Relaxed structures from a DFT study of the aqueous equilibrium [FeF(H2O)5]⁺ ⇌ [FeF(OH)(H2O)4] + H⁺

They can include metastable forms and fragments. Learned potentials proposed many of the starting structures.

A dissolved species (1 F, 1 Fe, 10 H and 5 O atoms, charge +1, quintet), relaxed in B3LYP-D4 in a continuum of water:
17
pbc="F F F"
Fe 0.22 -0.028 -0.321
F 1.514 -0.286 -1.72
O 0.68 2.085 0.077
O 1.624 -0.612 1.292
O -1.376 0.609 -1.703
O -1.256 0.255 1.289
O -0.59 -2.076 -0.366
H 1.583 2.275 0.377
H 0.52 2.701 -0.656
H 2.437 -0.084 1.337
H 1.925 -1.534 1.254
H -2.159 0.036 -1.733
H -1.724 1.503 -1.557
H -0.971 0.865 1.989
H -1.51 -0.562 1.748
H 0.015 -2.78 -0.082
H -0.933 -2.366 -1.226

A dissolved species (1 F, 1 Fe, 8 H and 4 O atoms, charge +1, quintet), relaxed in B3LYP-D4 in a continuum of water:
14
pbc="F F F"
Fe -0.542 0.201 -0.344
F -2.053 0.767 -1.319
O 0.252 -1.183 -1.807
O -0.849 1.403 1.433
O 1.234 1.308 -0.621
O -0.733 -1.476 0.928
H -0.175 2.056 1.683
H 1.125 -1.012 -2.198
H -0.298 -2.317 0.712
H 2 0.928 -1.082
H -1.106 0.963 2.259
H 1.591 1.875 0.083
H 0.23 -2.135 -1.621
H -0.675 -1.379 1.893

A dissolved species (1 F, 1 Fe, 10 H and 5 O atoms, charge +1, quintet), relaxed in B3LYP-D4 in a continuum of water:
17
pbc="F F F"
Fe -0.564 0.289 0.093
F -2.228 1.144 0.523
O -1.018 0.249 -2.068
O 0.089 0.214 2.201
O 0.548 2.164 -0.193
O -1.328 -1.758 0.295
O 1.352 -0.675 -0.442
H -0.364 0.677 -2.644
H -1.152 -0.632 -2.453
H 0.255 -0.671 2.562
H 0.874 0.735 2.434
H 0.996 2.279 -1.047
H 1.219 2.375 0.476
H -1.334 -2.321 -0.495
H -0.95 -2.309 0.999
H 1.465 -1.573 -0.091
H 2.14 -0.187 -0.151

A dissolved species (1 F, 1 Fe, 8 H and 4 O atoms, charge +1, quintet), relaxed in B3LYP-D4 in a continuum of water:
14
pbc="F F F"
Fe -0.66 0.154 -0.097
F -2.478 0.572 -0.371
O 0.431 -0.652 -1.715
O 0.167 2.077 -0.667
O -0.939 -1.894 0.561
O 0.213 0.496 1.796
H 1.136 -0.142 -2.146
H 0.729 -1.576 -1.704
H 0.726 2.133 -1.459
H 0.614 2.616 0.005
H -0.762 -2.116 1.489
H -0.552 -2.617 0.041
H 0.876 1.195 1.913
H 0.497 -0.247 2.354

A dissolved species with 12 outer waters (1 F, 1 Fe, 34 H and 17 O atoms, charge +1, quintet), relaxed in B3LYP-D4 in a continuum of water:
53
pbc="F F F"
Fe 0.414 0.029 0.438
F -1.319 1.068 0.635
O 0.16 0.087 -1.764
O 1.001 0.04 2.502
O 1.591 1.887 0.31
O -0.67 -1.799 0.737
O 2.209 -1.177 0.069
H 0.42 0.975 -2.1
H 0.723 -0.587 -2.204
H 0.641 -0.656 3.085
H 0.97 0.914 2.943
H 1.304 2.418 -0.47
H 1.437 2.411 1.132
H -0.736 -2.464 0.016
H -0.431 -2.255 1.576
H 2.112 -1.643 -0.798
H 3.002 -0.587 -0.013
O -1.984 2.861 -1.312
H -2.504 2.386 -2.002
H -1.809 2.193 -0.613
O 0.274 -2.539 3.201
H -0.04 -3.162 3.872
H 1.166 -2.858 2.911
O 1.482 -2.25 -2.322
H 0.657 -2.774 -2.178
H 1.963 -2.673 -3.049
O 0.589 2.782 -2.046
H -0.378 2.954 -1.873
H 0.875 3.414 -2.722
O 4.076 0.777 -0.077
H 4.646 0.854 0.702
H 3.295 1.349 0.112
O 0.993 2.782 2.83
H 1.401 3.458 3.391
H 0.02 2.973 2.817
O -3.554 -0.301 0.141
H -2.744 0.19 0.419
H -3.594 -1.069 0.731
O 2.695 -3.031 2.076
H 2.814 -3.897 1.657
H 2.554 -2.401 1.329
O -0.962 -3.223 -1.61
H -1.388 -4.082 -1.752
H -1.59 -2.538 -1.949
O -1.681 2.95 2.467
H -1.622 2.218 1.806
H -2.208 2.593 3.198
O -3.411 1.45 -3.257
H -3.092 1.629 -4.154
H -3.078 0.547 -3.041
O -2.359 -0.934 -2.266
H -1.487 -0.497 -2.115
H -2.843 -0.792 -1.416

A dissolved species (1 F, 1 Fe, 7 H and 4 O atoms, quintet), relaxed in B3LYP-D4 in a continuum of water:
13
pbc="F F F"
Fe -0.379 0.067 0.498
F -1.104 1.673 1.252
O -0.183 -1.852 0.666
O -2.322 -0.264 -0.64
O 1.588 0.475 1.614
O 0.571 0.754 -1.331
H 0.625 -2.14 1.113
H -2.427 0.303 -1.421
H -2.389 -1.17 -0.981
H 2.02 1.3 1.342
H 2.253 -0.214 1.454
H 1.534 0.65 -1.396
H 0.215 0.418 -2.17

A dissolved species (1 F, 1 Fe, 9 H and 5 O atoms, quintet), relaxed in B3LYP-D4 in a continuum of water:
16
pbc="F F F"
Fe -0.016 0.192 0.13
F 0.352 1.777 1.201
O -0.279 -1.45 -0.921
O -1.989 1.111 -0.567
O -1.13 -0.67 1.964
O 1.969 -0.707 0.883
O 1.032 1.273 -1.63
H 1.828 1.758 -1.359
H -1.119 -1.479 -1.4
H -0.624 -0.578 2.786
H -2.771 0.637 -0.244
H 2.008 -1.659 0.698
H 1.345 0.637 -2.293
H 2.741 -0.34 0.423
H -1.258 -1.627 1.861
H -2.09 1.124 -1.532

A dissolved species (1 F, 1 Fe, 5 H and 3 O atoms, quintet), relaxed in B3LYP-D4 in a continuum of water:
10
pbc="F F F"
Fe -0.131 0.824 0.448
F -0.137 1.243 2.294
O -1.313 -0.973 0.367
O -0.383 1.877 -1.113
O 1.603 -0.44 0.268
H -2.251 -0.895 0.13
H -0.97 -1.713 -0.161
H -0.348 1.401 -1.956
H 1.503 -1.278 -0.213
H 2.426 -0.045 -0.063

A dissolved species with 12 outer waters (1 F, 1 Fe, 33 H and 17 O atoms, quintet), relaxed in B3LYP-D4 in a continuum of water:
52
pbc="F F F"
Fe 0.481 -0.488 0.22
F 0.669 1.125 1.399
O 0.482 -2.152 -0.963
O -1.72 -0.192 -0.069
O 0.04 -1.776 1.995
O 2.735 -0.63 0.483
O 0.816 0.847 -1.585
H 1.763 1.116 -1.595
H -0.261 -2.734 -0.745
H -0.261 -1.337 2.832
H -2.159 -0.99 0.31
H 3.04 -1.488 0.122
H 0.667 0.289 -2.383
H 3.147 0.075 -0.059
H 0.77 -2.404 2.227
H -1.973 -0.174 -1.034
O -0.699 3.141 -1.262
H -0.183 2.309 -1.391
H -1.326 2.931 -0.534
O -2.531 2.284 0.721
H -2.34 1.344 0.472
H -3.463 2.428 0.497
O 1.738 3.345 0.48
H 1.356 2.528 0.892
H 1.036 3.615 -0.141
O 2.055 -3.585 2.349
H 2.79 -3.255 2.887
H 2.388 -3.566 1.418
O 0.113 -1.138 -3.316
H 0.587 -1.587 -4.03
H 0.28 -1.659 -2.46
O -0.973 -0.541 4.2
H -1.145 0.379 3.87
H -1.847 -0.908 4.401
O 3.349 1.688 -0.968
H 2.91 2.424 -0.469
H 4.048 2.09 -1.504
O -2.405 -2.595 1.072
H -1.519 -2.474 1.49
H -3.033 -2.63 1.81
O -2.377 -0.126 -2.68
H -1.552 -0.487 -3.075
H -2.409 0.82 -2.958
O -1.099 1.96 3.132
H -1.823 2.153 2.503
H -0.369 1.686 2.519
O -2.374 2.567 -3.368
H -3.231 2.997 -3.226
H -1.8 2.883 -2.625
O 2.716 -3.276 -0.284
H 1.824 -2.936 -0.635
H 3.069 -3.895 -0.939

A dissolved species with 12 outer waters (1 F, 1 Fe, 31 H and 16 O atoms, quintet), relaxed in B3LYP-D4 in a continuum of water:
49
pbc="F F F"
Fe -1.119 -0.221 -0.121
F -1.853 1.311 0.894
O -0.665 -2.135 -0.395
O -3.252 -0.748 -0.593
O 0.88 0.137 0.725
O -0.704 0.718 -1.981
H 0.282 -2.237 -0.586
H -3.72 0.07 -0.864
H -3.26 -1.368 -1.349
H 1.268 1.051 0.719
H 1.521 -0.454 0.261
H 0.25 0.688 -2.239
H -1.205 0.33 -2.744
O -1.163 -3.358 1.893
H -1.292 -4.297 1.693
H -0.963 -2.92 1.008
O 0.719 -0.096 3.464
H 0.731 -0.083 2.479
H 0.759 -1.053 3.693
O -3.946 1.949 -0.68
H -3.222 1.862 -0.017
H -4.73 2.2 -0.168
O 2.278 -1.557 -0.887
H 2.277 -0.887 -1.613
H 3.208 -1.792 -0.747
O 0.636 -2.843 3.873
H 1.47 -3.285 3.654
H 0.018 -3.077 3.132
O -2.124 -0.501 -3.955
H -2.181 -1.384 -3.514
H -1.611 -0.65 -4.764
O -2.293 -2.694 -2.37
H -1.6 -2.607 -1.639
H -2.44 -3.638 -2.521
O -0.654 3.649 1.13
H -0.895 4.174 0.353
H -1.131 2.787 1.019
O 2.531 1.946 3.619
H 3.438 1.615 3.71
H 1.956 1.141 3.672
O 1.87 2.638 1.02
H 0.998 3.104 1.076
H 2.168 2.485 1.95
O 3.213 2.582 -1.345
H 4.151 2.408 -1.173
H 2.79 2.638 -0.452
O 1.961 0.545 -2.599
H 2.457 1.302 -2.183
H 2.194 0.556 -3.539
